Relaxed structures from a DFT study of interstitial W inside the layer in free-standing monolayer WSe2 (2H) under 2% biaxial tension

They can include metastable forms and reference structures, such as a clean host or a free molecule. Learned potentials proposed many of the starting structures, and made any amorphous part.

A slab (Se72W37, charge -1, net moment 3 μB), relaxed in HSE06:
109
Lattice="20.1177 0 0 -10.0589 17.4225 0 0 0 19" pbc="T T F"
Se 0.001 2.24 7.842
Se -1.682 5.113 7.77
Se 1.683 5.113 7.771
Se -1.669 10.676 7.844
Se 1.67 10.676 7.844
Se -6.609 13.49 7.835
Se 0 13.535 7.843
Se 6.609 13.49 7.834
Se -4.812 16.324 7.763
Se 4.812 16.324 7.763
Se 3.237 1.856 7.938
Se 6.689 1.908 7.877
Se 10.059 1.934 7.861
Se 13.429 1.908 7.876
Se 16.881 1.856 7.937
Se 5.001 4.833 7.883
Se 8.374 4.825 7.868
Se 11.744 4.825 7.868
Se 15.117 4.833 7.882
Se 6.714 7.734 7.86
Se 10.059 7.729 7.865
Se 13.405 7.735 7.859
Se -3.378 7.828 7.852
Se 3.378 7.828 7.852
Se 0.001 7.881 7.854
Se -5.024 10.643 7.854
Se 5.025 10.643 7.854
Se 8.384 10.639 7.864
Se 11.735 10.639 7.864
Se -3.286 13.499 7.851
Se 3.287 13.499 7.85
Se 10.059 13.579 7.904
Se -8.197 16.357 7.878
Se -1.623 16.426 7.852
Se 1.624 16.427 7.852
Se 8.198 16.357 7.877
W 1.354 0.792 9.5
W 18.765 0.792 9.5
W 5.003 2.876 9.5
W 8.377 2.885 9.5
W 11.741 2.885 9.5
W 15.116 2.876 9.499
W -1.657 3.361 9.5
W 1.658 3.361 9.5
W 6.697 5.805 9.5
W 10.059 5.792 9.5
W 13.421 5.805 9.499
W -3.332 5.922 9.499
W 3.332 5.922 9.5
W 0 5.977 9.5
W 5.051 8.734 9.5
W 8.382 8.702 9.5
W 11.736 8.702 9.5
W 15.068 8.734 9.499
W -1.693 8.787 9.499
W 1.694 8.787 9.5
W -6.681 11.593 9.5
W -3.332 11.594 9.5
W 0 11.626 9.5
W 3.333 11.594 9.5
W 6.682 11.593 9.5
W 10.059 11.602 9.5
W -8.233 14.414 9.5
W 8.233 14.414 9.5
W -4.921 14.465 9.5
W -1.638 14.491 9.5
W 1.639 14.491 9.5
W 4.922 14.465 9.5
W -6.343 17.151 9.5
W 6.344 17.152 9.5
W -3.289 17.347 9.5
W 3.29 17.348 9.5
W 0 17.415 9.5
Se 3.237 1.856 11.063
Se 6.689 1.908 11.124
Se 10.059 1.934 11.139
Se 13.43 1.909 11.123
Se 16.881 1.857 11.062
Se 5.001 4.833 11.118
Se 8.374 4.825 11.132
Se 11.744 4.825 11.132
Se 15.117 4.833 11.117
Se 6.714 7.734 11.14
Se 10.059 7.729 11.134
Se 13.405 7.734 11.14
Se -3.378 7.828 11.147
Se 3.378 7.828 11.147
Se 0 7.881 11.145
Se -5.024 10.643 11.146
Se 5.025 10.643 11.146
Se 8.383 10.639 11.136
Se 11.735 10.639 11.135
Se -3.286 13.498 11.149
Se 3.287 13.499 11.149
Se 10.059 13.579 11.096
Se -8.196 16.357 11.123
Se -1.623 16.426 11.148
Se 1.624 16.427 11.147
Se 8.197 16.357 11.123
Se 0 2.241 11.159
Se -1.682 5.113 11.228
Se 1.683 5.113 11.229
Se -1.669 10.676 11.156
Se 1.67 10.676 11.156
Se -6.608 13.49 11.165
Se 0 13.535 11.157
Se 6.609 13.49 11.165
Se -4.812 16.324 11.237
Se 4.812 16.324 11.236

A slab (Se72W37, charge -2), relaxed in r2SCAN+rVV10:
109
Lattice="20.191 0 0 -10.0955 17.4859 0 0 0 19" pbc="T T F"
Se 0.021 2.205 7.761
Se 16.807 2.204 7.761
Se 1.701 4.949 7.844
Se 15.127 4.949 7.844
Se -3.354 7.809 7.837
Se -0.01 7.808 7.837
Se 3.357 7.771 7.848
Se 13.47 7.771 7.848
Se -4.995 10.641 7.85
Se 4.983 10.635 7.844
Se 11.844 10.636 7.844
Se -1.682 10.681 7.843
Se -6.534 13.48 7.761
Se 3.171 13.479 7.761
Se 8.413 16.812 7.832
Se 3.33 1.935 7.878
Se 6.719 1.928 7.866
Se 10.109 1.928 7.866
Se 13.498 1.934 7.878
Se 5.049 4.845 7.857
Se 8.414 4.838 7.859
Se 11.778 4.845 7.857
Se -1.682 4.978 7.866
Se 6.723 7.752 7.865
Se 10.105 7.752 7.865
Se 1.631 10.641 7.85
Se 8.413 10.656 7.87
Se 6.609 13.497 7.885
Se 10.217 13.497 7.885
Se -3.323 13.581 7.851
Se -0.041 13.581 7.851
Se -8.517 16.43 7.928
Se 5.154 16.43 7.928
Se -5.073 16.497 7.865
Se -1.682 16.515 7.859
Se 1.71 16.497 7.865
W 0.002 0.45 9.5
W 16.825 0.449 9.5
W 5.032 2.909 9.5
W 8.414 2.897 9.5
W 11.796 2.908 9.5
W -1.682 3.042 9.5
W 1.658 3.043 9.5
W 15.17 3.043 9.5
W 6.729 5.806 9.5
W 10.098 5.806 9.5
W -3.385 5.916 9.5
W 0.021 5.916 9.5
W 3.379 5.853 9.5
W 13.449 5.853 9.5
W -5.025 8.724 9.5
W 1.661 8.724 9.5
W 5.012 8.722 9.5
W 8.414 8.72 9.5
W 11.816 8.722 9.5
W -1.682 8.761 9.5
W 6.664 11.529 9.5
W 10.163 11.529 9.5
W -6.64 11.613 9.5
W -3.336 11.635 9.5
W -0.028 11.635 9.5
W 3.276 11.612 9.5
W -8.085 14.289 9.5
W 4.721 14.289 9.5
W -4.999 14.517 9.5
W 1.635 14.517 9.5
W -1.682 14.568 9.5
W 7.07 15.373 9.5
W 9.758 15.374 9.5
W -6.768 17.451 9.5
W -3.376 17.467 9.5
W 0.012 17.467 9.5
W 3.405 17.45 9.5
Se 3.33 1.935 11.122
Se 6.719 1.929 11.134
Se 10.109 1.928 11.134
Se 13.498 1.934 11.122
Se 5.049 4.845 11.143
Se 8.414 4.838 11.14
Se 11.778 4.845 11.143
Se -1.682 4.978 11.134
Se 6.723 7.752 11.134
Se 10.105 7.752 11.134
Se -4.995 10.641 11.15
Se 1.631 10.641 11.15
Se 8.414 10.656 11.13
Se 6.609 13.497 11.115
Se 10.217 13.497 11.115
Se -3.323 13.581 11.149
Se -0.041 13.581 11.149
Se -8.517 16.43 11.072
Se 5.153 16.43 11.072
Se -5.073 16.497 11.135
Se -1.682 16.515 11.141
Se 1.71 16.497 11.135
Se 0.021 2.205 11.239
Se 16.807 2.205 11.239
Se 1.701 4.949 11.156
Se 15.126 4.949 11.156
Se -3.354 7.809 11.163
Se -0.01 7.808 11.163
Se 3.357 7.771 11.152
Se 13.47 7.771 11.151
Se 4.983 10.635 11.156
Se 11.844 10.636 11.155
Se -1.682 10.681 11.157
Se -6.535 13.48 11.239
Se 3.171 13.479 11.239
Se 8.414 16.812 11.168

A slab (Se72W37, charge -2), relaxed in r2SCAN+rVV10:
109
Lattice="20.191 0 0 -10.0955 17.4859 0 0 0 19" pbc="T T F"
Se 0.001 2.275 7.832
Se -1.689 5.145 7.762
Se 1.692 5.144 7.763
Se -3.389 7.875 7.847
Se 3.392 7.874 7.846
Se -5.047 10.697 7.848
Se -1.676 10.732 7.842
Se 1.679 10.732 7.842
Se 5.05 10.697 7.847
Se 0.002 13.599 7.841
Se -4.863 16.394 7.758
Se 4.865 16.393 7.757
Se 3.246 1.872 7.929
Se 6.704 1.915 7.872
Se 10.097 1.941 7.858
Se 13.489 1.915 7.872
Se 16.945 1.873 7.929
Se 8.4 4.84 7.867
Se 11.793 4.84 7.867
Se 5.009 4.855 7.881
Se 15.184 4.856 7.881
Se 6.735 7.763 7.858
Se 10.097 7.751 7.86
Se 13.459 7.763 7.858
Se 0.001 7.922 7.857
Se 8.409 10.666 7.864
Se 11.785 10.667 7.864
Se -6.682 13.562 7.851
Se -3.317 13.562 7.851
Se 3.32 13.561 7.851
Se 6.685 13.562 7.851
Se 10.097 13.563 7.857
Se -8.304 16.43 7.888
Se 8.306 16.431 7.888
Se -1.64 16.494 7.852
Se 1.642 16.494 7.852
W 1.345 0.825 9.5
W 18.846 0.826 9.5
W 5.015 2.887 9.5
W 8.404 2.891 9.5
W 11.789 2.891 9.5
W 15.178 2.888 9.5
W -1.669 3.398 9.5
W 1.67 3.397 9.5
W 6.715 5.826 9.5
W 10.097 5.809 9.5
W 13.478 5.826 9.5
W -3.333 5.966 9.5
W 0.001 6.002 9.5
W 3.336 5.965 9.5
W 8.414 8.724 9.5
W 11.779 8.724 9.5
W -5.066 8.78 9.5
W -1.702 8.836 9.5
W 1.705 8.836 9.5
W 5.069 8.78 9.5
W -6.705 11.643 9.5
W -3.351 11.648 9.5
W 3.355 11.647 9.5
W 6.708 11.642 9.5
W 10.097 11.635 9.5
W 0.002 11.684 9.5
W -4.965 14.534 9.5
W 4.967 14.534 9.5
W 8.382 14.452 9.5
W 11.811 14.452 9.5
W -1.651 14.552 9.5
W 1.654 14.552 9.5
W -6.402 17.208 9.5
W 6.404 17.208 9.5
W -3.323 17.411 9.5
W 3.326 17.411 9.5
W 0.001 17.481 9.5
Se 3.246 1.872 11.071
Se 6.704 1.915 11.128
Se 10.097 1.941 11.142
Se 13.489 1.915 11.128
Se 16.945 1.873 11.071
Se 8.4 4.84 11.132
Se 11.793 4.84 11.132
Se 5.009 4.855 11.119
Se 15.184 4.856 11.119
Se 6.735 7.763 11.141
Se 10.097 7.751 11.139
Se 13.459 7.763 11.142
Se 0.002 7.922 11.143
Se 8.409 10.666 11.136
Se 11.785 10.667 11.136
Se -6.682 13.562 11.149
Se -3.317 13.562 11.149
Se 3.32 13.561 11.149
Se 6.685 13.562 11.148
Se 10.097 13.563 11.143
Se -8.304 16.43 11.112
Se 8.306 16.431 11.112
Se -1.64 16.494 11.148
Se 1.642 16.494 11.148
Se 0 2.275 11.168
Se -1.689 5.145 11.238
Se 1.692 5.144 11.237
Se -3.389 7.875 11.153
Se 3.392 7.874 11.153
Se -5.047 10.697 11.152
Se -1.676 10.732 11.158
Se 1.679 10.732 11.158
Se 5.05 10.697 11.152
Se 0.002 13.599 11.159
Se -4.862 16.394 11.242
Se 4.865 16.393 11.243

A slab (Se72W37, charge -2, net moment 2 μB), relaxed in HSE06:
109
Lattice="20.1177 0 0 -10.0589 17.4225 0 0 0 19" pbc="T T F"
Se 0 2.284 7.845
Se -1.683 5.14 7.768
Se 1.682 5.14 7.769
Se -3.378 7.852 7.848
Se 3.379 7.851 7.848
Se -1.672 10.692 7.845
Se 1.672 10.692 7.845
Se 0 13.543 7.844
Se -4.839 16.32 7.763
Se 4.84 16.321 7.763
Se 3.227 1.855 7.936
Se 6.681 1.896 7.877
Se 10.059 1.926 7.862
Se 13.437 1.896 7.877
Se 16.892 1.855 7.936
Se 4.986 4.834 7.887
Se 8.368 4.814 7.87
Se 11.751 4.814 7.871
Se 15.133 4.834 7.888
Se 6.709 7.727 7.861
Se 10.06 7.712 7.864
Se 13.41 7.727 7.862
Se 0 7.901 7.857
Se 8.376 10.616 7.868
Se 11.742 10.617 7.868
Se -5.031 10.654 7.851
Se 5.03 10.654 7.85
Se -6.662 13.506 7.857
Se -3.304 13.505 7.853
Se 3.304 13.505 7.853
Se 6.661 13.505 7.857
Se 10.059 13.495 7.856
Se -8.27 16.363 7.902
Se -1.631 16.423 7.853
Se 1.632 16.423 7.854
Se 8.27 16.363 7.901
W 1.346 0.828 9.5
W 18.775 0.828 9.5
W 4.998 2.869 9.5
W 8.374 2.873 9.5
W 11.744 2.872 9.5
W 15.119 2.867 9.5
W -1.668 3.395 9.5
W 1.668 3.394 9.5
W 6.69 5.798 9.5
W 10.06 5.779 9.5
W 13.429 5.798 9.5
W -3.319 5.955 9.5
W 0 5.997 9.5
W 3.321 5.953 9.5
W -5.051 8.746 9.5
W 5.051 8.745 9.5
W 8.383 8.681 9.5
W 11.736 8.681 9.5
W -1.696 8.806 9.5
W 1.697 8.806 9.5
W -6.681 11.592 9.5
W -3.341 11.601 9.5
W 0 11.638 9.5
W 3.341 11.601 9.5
W 6.682 11.591 9.5
W 10.059 11.58 9.5
W 8.361 14.384 9.5
W 11.757 14.384 9.5
W -4.944 14.47 9.5
W -1.645 14.491 9.5
W 1.645 14.491 9.5
W 4.944 14.47 9.5
W -6.372 17.141 9.5
W 6.373 17.142 9.5
W -3.304 17.332 9.5
W 3.305 17.333 9.5
W 0 17.409 9.5
Se 3.227 1.855 11.064
Se 6.681 1.896 11.123
Se 10.059 1.926 11.139
Se 13.437 1.896 11.124
Se 16.892 1.855 11.064
Se 4.986 4.834 11.113
Se 8.368 4.814 11.13
Se 11.751 4.814 11.13
Se 15.134 4.834 11.112
Se 6.709 7.727 11.138
Se 10.06 7.712 11.137
Se 13.41 7.727 11.139
Se 0 7.901 11.143
Se 8.376 10.616 11.132
Se 11.742 10.617 11.132
Se 5.031 10.653 11.15
Se -6.662 13.506 11.143
Se -3.305 13.505 11.147
Se 3.305 13.505 11.147
Se 6.661 13.505 11.143
Se 10.058 13.495 11.144
Se -8.27 16.364 11.1
Se -1.631 16.423 11.147
Se 1.632 16.423 11.147
Se 8.27 16.363 11.099
Se 0.001 2.284 11.155
Se -1.682 5.14 11.231
Se 1.683 5.14 11.231
Se -3.378 7.852 11.152
Se 3.379 7.851 11.151
Se -5.031 10.654 11.15
Se -1.672 10.692 11.156
Se 1.672 10.692 11.156
Se 0 13.543 11.157
Se -4.839 16.32 11.237
Se 4.84 16.32 11.237

A slab (Se72W37), relaxed in r2SCAN+rVV10:
109
Lattice="20.191 0 0 -10.0955 17.4859 0 0 0 19" pbc="T T F"
Se 8.413 16.514 6.848
Se 3.378 1.949 8.84
Se 6.735 1.949 8.82
Se 10.092 1.949 8.82
Se 13.449 1.949 8.841
Se 0.033 1.972 8.798
Se 16.793 1.972 8.798
Se -1.682 4.855 8.817
Se 1.697 4.869 8.806
Se 5.056 4.857 8.82
Se 8.414 4.856 8.826
Se 11.771 4.857 8.82
Se 15.13 4.869 8.806
Se -3.366 7.774 8.794
Se 0.002 7.773 8.794
Se 3.369 7.769 8.81
Se 6.734 7.764 8.82
Se 10.093 7.764 8.82
Se 13.458 7.769 8.81
Se -5.046 10.683 8.794
Se -1.682 10.685 8.794
Se 1.682 10.683 8.794
Se 5.044 10.667 8.806
Se 8.414 10.671 8.84
Se 11.783 10.667 8.806
Se -6.731 13.6 8.817
Se -3.361 13.599 8.794
Se -0.002 13.599 8.794
Se 3.367 13.6 8.817
Se 6.722 13.556 8.798
Se 10.105 13.556 8.798
Se -8.37 16.528 8.798
Se -5.029 16.519 8.806
Se -1.682 16.518 8.81
Se 1.665 16.519 8.806
Se 5.006 16.527 8.798
W 8.413 16.514 9.136
W 18.509 2.894 10.448
W 0.015 5.842 10.444
W 16.812 5.842 10.444
W -5.042 8.745 10.443
W -1.682 8.742 10.436
W 1.678 8.745 10.443
W 3.361 11.637 10.444
W 13.466 11.637 10.444
W -3.365 11.657 10.436
W 0.001 11.657 10.436
W -5.027 14.576 10.444
W -1.682 14.565 10.443
W 1.663 14.576 10.444
W 5.065 14.581 10.448
W 11.762 14.581 10.448
W 6.738 0.001 10.457
W 10.089 0.001 10.457
W 0.212 0.121 10.49
W 16.615 0.121 10.49
W 5.062 2.921 10.469
W 8.414 2.913 10.467
W 11.765 2.921 10.469
W 1.685 2.955 10.472
W 15.142 2.955 10.472
W 3.37 5.833 10.457
W 6.73 5.829 10.466
W 10.097 5.829 10.466
W 13.457 5.833 10.457
W 5.046 8.736 10.457
W 8.414 8.727 10.469
W 11.781 8.736 10.457
W 6.696 11.634 10.472
W 10.131 11.634 10.472
W 8.413 14.327 10.49
W -6.693 17.466 10.472
W 3.329 17.466 10.472
Se 8.413 16.514 11.89
Se 3.375 1.948 12.101
Se 6.737 1.939 12.109
Se 10.09 1.939 12.109
Se 13.452 1.948 12.101
Se -1.682 4.867 12.065
Se 1.689 4.891 12.108
Se 5.049 4.863 12.109
Se 8.413 4.857 12.108
Se 11.778 4.863 12.109
Se 15.138 4.891 12.108
Se -3.36 7.78 12.086
Se -0.004 7.78 12.086
Se 3.357 7.776 12.094
Se 6.726 7.767 12.109
Se 10.101 7.767 12.109
Se 13.47 7.776 12.094
Se -5.037 10.684 12.086
Se -1.682 10.685 12.076
Se 1.673 10.684 12.086
Se 5.021 10.663 12.108
Se 8.414 10.674 12.101
Se 11.806 10.663 12.108
Se -6.721 13.594 12.065
Se -3.359 13.591 12.086
Se -0.005 13.591 12.086
Se 3.357 13.594 12.066
Se -5.015 16.501 12.108
Se -1.682 16.504 12.094
Se 1.651 16.501 12.108
Se 0.008 2.015 12.152
Se 16.819 2.015 12.152
Se 6.672 13.557 12.152
Se 10.155 13.557 12.152
Se -8.346 16.484 12.152
Se 4.982 16.484 12.152

A slab (Se72W37), relaxed in HSE06:
109
Lattice="20.1177 0 0 -10.0589 17.4225 0 0 0 19" pbc="T T F"
Se 8.388 16.453 6.846
Se 6.711 1.942 8.836
Se 10.054 1.942 8.836
Se 0.04 1.973 8.807
Se 16.726 1.973 8.805
Se -1.676 4.839 8.832
Se 5.038 4.84 8.837
Se 8.383 4.839 8.843
Se 11.728 4.841 8.836
Se 1.692 4.856 8.82
Se 15.074 4.857 8.819
Se -3.353 7.747 8.811
Se 0.002 7.747 8.811
Se 3.356 7.741 8.828
Se 6.709 7.735 8.837
Se 10.056 7.736 8.836
Se 13.409 7.742 8.827
Se -5.026 10.644 8.811
Se -1.676 10.647 8.813
Se 1.674 10.644 8.811
Se 5.022 10.625 8.82
Se 11.743 10.626 8.82
Se -3.348 13.55 8.811
Se -0.003 13.55 8.811
Se 6.694 13.498 8.806
Se 10.072 13.497 8.806
Se -6.707 13.551 8.833
Se 3.355 13.551 8.832
Se -8.33 16.47 8.807
Se -5.007 16.459 8.82
Se -1.676 16.458 8.827
Se 1.655 16.459 8.819
Se 4.979 16.47 8.806
Se 3.369 1.944 8.856
Se 13.397 1.945 8.854
Se 8.383 10.629 8.856
W 8.383 16.453 9.125
W 6.714 0.001 10.47
W 10.053 0.001 10.47
W 0.214 0.123 10.49
W 16.552 0.124 10.489
W 1.68 2.948 10.481
W 5.045 2.912 10.481
W 8.383 2.902 10.479
W 11.721 2.912 10.48
W 15.086 2.949 10.48
W 18.441 2.881 10.454
W 0.016 5.822 10.457
W 3.358 5.813 10.471
W 6.705 5.808 10.48
W 10.061 5.808 10.48
W 13.407 5.813 10.47
W 16.75 5.822 10.456
W -5.023 8.715 10.457
W -1.676 8.711 10.451
W 1.671 8.715 10.457
W 5.027 8.704 10.471
W 8.383 8.694 10.482
W 11.738 8.704 10.471
W -3.353 11.615 10.451
W 0.001 11.615 10.451
W 3.348 11.595 10.456
W 6.669 11.589 10.481
W 10.097 11.59 10.482
W 13.417 11.595 10.457
W 8.382 14.271 10.49
W -5.009 14.524 10.456
W -1.676 14.512 10.457
W 1.657 14.524 10.456
W 5.05 14.531 10.454
W 11.715 14.53 10.454
W -6.665 17.402 10.481
W 3.314 17.403 10.48
Se 8.382 16.454 11.872
Se 3.363 1.941 12.106
Se 6.713 1.933 12.119
Se 10.054 1.933 12.118
Se 13.403 1.941 12.105
Se -1.676 4.844 12.071
Se 5.031 4.845 12.119
Se 8.383 4.839 12.117
Se 11.735 4.846 12.119
Se 1.682 4.874 12.117
Se 15.084 4.874 12.116
Se 3.345 7.748 12.104
Se 6.701 7.739 12.119
Se 10.065 7.739 12.119
Se 13.421 7.748 12.104
Se -3.348 7.751 12.097
Se -0.004 7.751 12.097
Se -5.02 10.647 12.097
Se -1.676 10.647 12.087
Se 1.668 10.647 12.097
Se 5.002 10.625 12.117
Se 8.383 10.635 12.106
Se 11.764 10.625 12.117
Se -6.702 13.549 12.071
Se -3.348 13.543 12.097
Se -0.004 13.543 12.096
Se 3.349 13.549 12.071
Se -4.996 16.441 12.117
Se -1.675 16.444 12.103
Se 1.645 16.442 12.116
Se 0.01 2.006 12.154
Se 16.755 2.006 12.154
Se 6.65 13.507 12.154
Se 10.115 13.507 12.154
Se -8.316 16.428 12.154
Se 4.964 16.429 12.153

A slab (Se72W37, charge -2), relaxed in HSE06:
109
Lattice="20.1177 0 0 -10.0589 17.4225 0 0 0 19" pbc="T T F"
Se 0.021 2.217 7.768
Se 16.747 2.22 7.769
Se 1.695 4.944 7.847
Se 15.071 4.948 7.846
Se -3.342 7.791 7.84
Se -0.011 7.79 7.84
Se 4.962 10.6 7.848
Se 11.802 10.602 7.849
Se -1.677 10.651 7.845
Se -6.505 13.434 7.767
Se 3.15 13.431 7.767
Se 8.381 16.772 7.846
Se 3.318 1.936 7.881
Se 6.695 1.929 7.869
Se 10.073 1.928 7.869
Se 13.452 1.936 7.883
Se 5.03 4.833 7.861
Se 8.384 4.825 7.862
Se 11.737 4.833 7.861
Se -1.676 4.977 7.865
Se 3.343 7.75 7.851
Se 6.696 7.726 7.869
Se 10.07 7.727 7.869
Se 13.422 7.752 7.851
Se -4.975 10.609 7.851
Se 1.621 10.608 7.852
Se 8.382 10.613 7.871
Se 6.577 13.447 7.898
Se 10.185 13.449 7.896
Se -3.31 13.539 7.853
Se -0.045 13.537 7.853
Se -8.489 16.373 7.934
Se -5.055 16.446 7.869
Se 1.703 16.443 7.87
Se 5.136 16.37 7.934
Se -1.676 16.462 7.863
W 0.01 0.462 9.5
W 16.753 0.462 9.5
W 5.014 2.904 9.5
W 8.384 2.893 9.5
W 11.754 2.904 9.5
W 1.657 3.047 9.5
W -1.673 3.058 9.5
W 15.114 3.053 9.5
W 3.367 5.841 9.5
W 6.704 5.788 9.5
W 10.062 5.789 9.5
W 13.4 5.843 9.5
W -3.371 5.907 9.5
W 0.018 5.905 9.5
W -5.006 8.702 9.5
W -1.676 8.739 9.5
W 1.654 8.7 9.5
W 4.99 8.694 9.5
W 8.383 8.688 9.5
W 11.775 8.695 9.5
W 6.641 11.482 9.5
W 10.122 11.485 9.5
W -6.61 11.573 9.5
W -3.325 11.601 9.5
W -0.031 11.601 9.5
W 3.257 11.571 9.5
W -8.053 14.247 9.5
W 4.696 14.246 9.5
W -4.974 14.474 9.5
W -1.677 14.52 9.5
W 1.62 14.468 9.5
W 7.038 15.331 9.499
W 9.724 15.331 9.5
W -6.745 17.395 9.5
W -3.364 17.412 9.5
W 0.012 17.411 9.5
W 3.394 17.393 9.5
Se 3.318 1.936 11.119
Se 6.695 1.929 11.131
Se 10.073 1.928 11.131
Se 13.452 1.936 11.117
Se 5.03 4.833 11.139
Se 8.384 4.825 11.137
Se 11.737 4.834 11.139
Se -1.676 4.977 11.134
Se 3.343 7.75 11.149
Se 6.696 7.726 11.13
Se 10.07 7.727 11.131
Se 13.422 7.752 11.149
Se -4.975 10.609 11.148
Se 1.621 10.608 11.148
Se 8.382 10.613 11.128
Se 6.578 13.448 11.101
Se 10.185 13.449 11.103
Se -3.31 13.539 11.147
Se -0.045 13.537 11.147
Se -8.489 16.373 11.065
Se -5.055 16.446 11.131
Se 1.703 16.443 11.13
Se 5.137 16.37 11.065
Se -1.676 16.462 11.137
Se 0.021 2.217 11.232
Se 16.747 2.219 11.23
Se 1.695 4.944 11.153
Se 15.071 4.947 11.154
Se -3.342 7.791 11.16
Se -0.011 7.79 11.159
Se 4.962 10.6 11.151
Se 11.802 10.603 11.15
Se -1.677 10.651 11.154
Se -6.505 13.434 11.232
Se 3.15 13.431 11.233
Se 8.381 16.772 11.153

A slab (Se72W37, charge +2), relaxed in rev-vdW-DF2:
109
Lattice="20.2228 0 0 -10.1114 17.5135 0 0 0 19" pbc="T T F"
Se -0.001 2.193 7.7
Se -6.526 13.494 7.7
Se 6.524 13.494 7.699
Se 10.111 1.95 7.836
Se 3.383 1.975 7.845
Se 6.752 1.95 7.843
Se 13.47 1.95 7.844
Se 16.839 1.975 7.846
Se -1.709 4.929 7.839
Se 1.707 4.929 7.838
Se 5.068 4.873 7.835
Se 8.431 4.859 7.836
Se 11.79 4.859 7.836
Se 15.153 4.872 7.835
Se -3.365 7.785 7.83
Se -0.001 7.798 7.834
Se 3.363 7.785 7.83
Se 6.738 7.765 7.835
Se 10.111 7.768 7.844
Se 13.483 7.765 7.835
Se -5.011 10.647 7.839
Se 5.009 10.647 7.838
Se -1.672 10.692 7.834
Se 1.67 10.692 7.834
Se 8.405 10.673 7.845
Se 11.816 10.673 7.846
Se -3.303 13.606 7.839
Se -0.001 13.612 7.83
Se 3.301 13.606 7.838
Se -5.023 16.534 7.845
Se -1.671 16.545 7.835
Se 1.669 16.545 7.835
Se 5.021 16.534 7.845
Se 10.112 13.579 7.858
Se -8.393 16.559 7.859
Se 8.391 16.559 7.859
W 3.431 0.033 9.5
W 10.111 0.009 9.5
W 16.79 0.033 9.5
W -0.001 0.536 9.5
W 5.065 2.937 9.5
W 8.434 2.921 9.5
W 11.788 2.921 9.5
W 15.156 2.936 9.5
W -1.683 2.99 9.5
W 1.682 2.99 9.5
W 6.75 5.83 9.5
W 10.111 5.826 9.5
W 13.472 5.83 9.5
W -0.001 5.87 9.5
W 3.392 5.863 9.5
W 16.829 5.863 9.5
W 5.043 8.721 9.5
W 8.413 8.735 9.5
W 11.808 8.735 9.5
W 15.179 8.721 9.5
W -1.684 8.756 9.5
W 1.682 8.756 9.5
W -6.677 11.639 9.501
W 6.676 11.639 9.5
W 10.11 11.603 9.5
W -3.342 11.656 9.5
W -0.001 11.671 9.5
W 3.34 11.656 9.5
W -7.961 14.322 9.5
W 7.959 14.322 9.5
W -4.995 14.554 9.5
W -1.651 14.598 9.5
W 1.649 14.598 9.5
W 4.993 14.553 9.5
W 10.11 15.564 9.5
W -3.349 17.51 9.5
W 3.347 17.51 9.5
Se 10.109 13.579 11.142
Se -8.392 16.559 11.141
Se 8.39 16.558 11.141
Se 10.111 1.95 11.164
Se 3.383 1.975 11.155
Se 6.751 1.95 11.156
Se 13.47 1.95 11.157
Se 16.839 1.975 11.155
Se -1.709 4.929 11.162
Se 1.708 4.929 11.162
Se 5.068 4.873 11.165
Se 8.431 4.859 11.164
Se 11.79 4.859 11.165
Se 15.153 4.873 11.165
Se -3.365 7.785 11.17
Se -0.001 7.798 11.167
Se 3.363 7.785 11.17
Se 6.738 7.765 11.165
Se 10.111 7.768 11.157
Se 13.483 7.765 11.165
Se -5.011 10.647 11.162
Se 5.009 10.648 11.162
Se -1.672 10.692 11.166
Se 1.67 10.692 11.166
Se 8.405 10.673 11.155
Se 11.816 10.673 11.155
Se -3.303 13.606 11.161
Se -0.001 13.612 11.17
Se 3.301 13.606 11.161
Se -5.023 16.534 11.155
Se -1.671 16.545 11.165
Se 1.669 16.545 11.165
Se 5.021 16.534 11.155
Se 0 2.193 11.3
Se -6.525 13.494 11.301
Se 6.524 13.495 11.3
